Relaxed structures: Ag3VTe4

In Ag3VTe4, every Ag atom was replaced by Li or Na. Each began in the structure of Ag3VTe4, and the atoms and the lattice relaxed within its symmetry.

Ag3VTe4 (P-43m), relaxed in PBEsol (VASP):
{"group": "P-43m", "cell": {"a": 6.269}, "sites": [["Ag", "3c", 0, 0.5, 0.5], ["Te", "4e", 0.2592, 0.2592, 0.2592], ["V", "1b", 0.5, 0.5, 0.5]]}

Ag3VTe4 (P-43m), relaxed in r2SCAN+SOC (our DFT code):
{"group": "P-43m", "cell": {"a": 6.405}, "sites": [["Ag", "3c", 0, 0.5, 0.5], ["Te", "4e", 0.2644, 0.2644, 0.2644], ["V", "1b", 0.5, 0.5, 0.5]]}

Li3VTe4 (P-43m), relaxed in PBEsol (VASP):
{"group": "P-43m", "cell": {"a": 6.465}, "sites": [["Li", "3c", 0, 0.5, 0.5], ["Te", "4e", 0.2762, 0.2762, 0.2762], ["V", "1b", 0.5, 0.5, 0.5]]}

Li3VTe4 (P-43m), relaxed in r2SCAN+SOC (our DFT code):
{"group": "P-43m", "cell": {"a": 6.58}, "sites": [["Li", "3c", 0, 0.5, 0.5], ["Te", "4e", 0.2793, 0.2793, 0.2793], ["V", "1b", 0.5, 0.5, 0.5]]}

Na3VTe4 (P-43m), relaxed in PBEsol (VASP):
{"group": "P-43m", "cell": {"a": 7.508}, "sites": [["Na", "3c", 0, 0.5, 0.5], ["Te", "4e", 0.3071, 0.3071, 0.3071], ["V", "1b", 0.5, 0.5, 0.5]]}

Na3VTe4 (P-43m), relaxed in r2SCAN (our DFT code):
{"group": "P-43m", "cell": {"a": 7.539}, "sites": [["Na", "3c", 0, 0.5, 0.5], ["Te", "4e", 0.3071, 0.3071, 0.3071], ["V", "1b", 0.5, 0.5, 0.5]]}

Na3VTe4 (P-43m), relaxed in r2SCAN+SOC (our DFT code):
{"group": "P-43m", "cell": {"a": 7.537}, "sites": [["Na", "3c", 0, 0.5, 0.5], ["Te", "4e", 0.3069, 0.3069, 0.3069], ["V", "1b", 0.5, 0.5, 0.5]]}

Na3VTe4 (P-43m), held on the lattice of Ag3VTe4, relaxed in HSE06 (our DFT code):
{"group": "P-43m", "cell": {"a": 6.495}, "sites": [["Na", "3c", 0, 0.5, 0.5], ["Te", "4e", 0.2751, 0.2751, 0.2751], ["V", "1b", 0.5, 0.5, 0.5]]}

Na3VTe4 (P-43m), held on the lattice of Ag3VTe4, relaxed in PBEsol (VASP):
{"group": "P-43m", "cell": {"a": 6.269}, "sites": [["Na", "3c", 0, 0.5, 0.5], ["Te", "4e", 0.262, 0.262, 0.262], ["V", "1b", 0.5, 0.5, 0.5]]}

Na3VTe4 (P-43m), held on the lattice of Ag3VTe4, relaxed in r2SCAN (our DFT code):
{"group": "P-43m", "cell": {"a": 6.408}, "sites": [["Na", "3c", 0, 0.5, 0.5], ["Te", "4e", 0.2687, 0.2687, 0.2687], ["V", "1b", 0.5, 0.5, 0.5]]}

Na3VTe4 (P-43m), held on the lattice of Ag3VTe4, relaxed in r2SCAN+SOC (our DFT code):
{"group": "P-43m", "cell": {"a": 6.405}, "sites": [["Na", "3c", 0, 0.5, 0.5], ["Te", "4e", 0.2683, 0.2683, 0.2683], ["V", "1b", 0.5, 0.5, 0.5]]}
